Relaxed structures: Ge/In0.0625Al0.9375As0.1875P0.8125 on GaAs(110)

Each layer is strained to the substrate's lattice, and an alloy is one quasirandom cell.

A superlattice of the two layers (Al30As6Ge64In2P26), relaxed in r2SCAN:
128
Lattice="7.9917 0 0 0 11.302 0 0 0 31.4184" pbc="T T T"
Ge 2.001 4.261 0.926
Ge 5.991 4.261 0.926
Ge 1.998 9.92 0.933
Ge 5.994 9.92 0.933
Ge 0 0.045 1.023
Ge 3.996 0.05 0.996
Ge 0 5.691 0.985
Ge 3.996 5.696 1.005
Ge 0 1.529 2.974
Ge 3.996 1.528 2.963
Ge 1.998 2.948 2.987
Ge 5.994 2.948 2.987
Ge 0 7.173 2.955
Ge 3.996 7.174 2.968
Ge 1.999 8.595 2.985
Ge 5.993 8.595 2.985
Ge 0 0.104 4.965
Ge 3.996 0.104 4.963
Ge 1.998 4.342 4.993
Ge 5.994 4.342 4.993
Ge 0 5.757 4.962
Ge 3.996 5.755 4.965
Ge 1.997 9.99 4.992
Ge 5.994 9.99 4.992
Ge 0 1.519 6.959
Ge 3.996 1.516 6.968
Ge 1.998 2.933 6.992
Ge 5.994 2.933 6.992
Ge 0 7.166 6.97
Ge 3.996 7.165 6.965
Ge 1.999 8.58 6.993
Ge 5.993 8.58 6.993
Ge 0 0.103 8.947
Ge 3.996 0.104 8.969
Ge 1.998 4.343 8.997
Ge 5.993 4.343 8.997
Ge 0 5.758 8.977
Ge 3.996 5.759 8.966
Ge 1.996 9.993 8.993
Ge 5.995 9.993 8.993
Ge 0 1.508 10.937
Ge 3.996 1.514 10.968
Ge 1.995 2.925 10.999
Ge 5.997 2.925 10.999
Ge 0 7.17 10.98
Ge 3.996 7.184 10.952
Ge 1.995 8.592 11.006
Ge 5.997 8.592 11.006
Ge 0 0.119 12.936
Ge 3.996 5.775 12.934
Ge 3.996 0.132 12.982
Ge 2.007 4.36 12.992
Ge 5.985 4.36 12.992
Ge 0 5.77 12.986
Ge 2.003 10.004 13.02
Ge 5.989 10.004 13.02
Ge 0 1.539 14.907
Ge 3.996 1.437 15.048
Ge 2.021 2.907 14.976
Ge 5.97 2.907 14.976
Ge 0 7.089 15.044
Ge 3.996 7.053 14.997
Ge 2.015 8.49 14.97
Ge 5.976 8.49 14.97
Al 3.996 5.537 16.946
In 0 11.209 16.892
P 1.991 4.203 16.98
P 6.001 4.203 16.98
Al 0 5.579 17.002
P 2.078 9.737 16.98
P 5.914 9.737 16.98
Al 3.996 11.156 16.959
As 3.996 1.331 18.924
Al 2.012 2.795 18.914
Al 5.98 2.795 18.914
P 0 6.981 18.941
As 3.996 6.963 18.938
Al 1.969 8.364 18.919
Al 6.023 8.364 18.919
As 0 1.414 19.007
P 2.001 4.189 20.845
P 5.991 4.189 20.845
P 1.99 9.799 20.841
P 6.002 9.799 20.841
Al 3.996 5.514 20.89
Al 0 5.555 20.857
Al 0 11.176 20.887
Al 3.996 11.162 20.884
P 0 1.41 22.683
Al 2.004 2.727 22.733
Al 5.988 2.727 22.733
Al 2.01 8.328 22.728
Al 5.981 8.328 22.728
P 3.996 1.33 22.763
P 0 6.985 22.762
P 3.996 6.962 22.754
P 1.991 4.172 24.642
P 6 4.172 24.642
Al 3.996 5.517 24.642
Al 3.996 11.157 24.642
Al 0 5.555 24.67
P 2.092 9.71 24.65
P 5.9 9.71 24.65
In 0 11.164 24.676
As 3.996 1.337 26.608
Al 2.017 2.817 26.6
Al 5.975 2.817 26.6
As 3.996 6.949 26.638
P 0 6.978 26.603
Al 1.974 8.366 26.598
Al 6.018 8.366 26.598
As 0 1.431 26.748
P 1.995 4.186 28.533
P 5.996 4.186 28.533
Al 0 5.55 28.532
P 1.99 9.795 28.504
P 6.002 9.795 28.504
Al 3.996 5.507 28.611
Al 3.996 11.142 28.562
Al 0 11.152 28.614
P 3.996 1.346 30.416
Al 1.994 2.714 30.409
Al 5.998 2.714 30.409
P 0 7.012 30.42
P 3.996 7.018 30.449
Al 1.995 8.375 30.416
Al 5.996 8.375 30.416
P 0 1.345 30.46
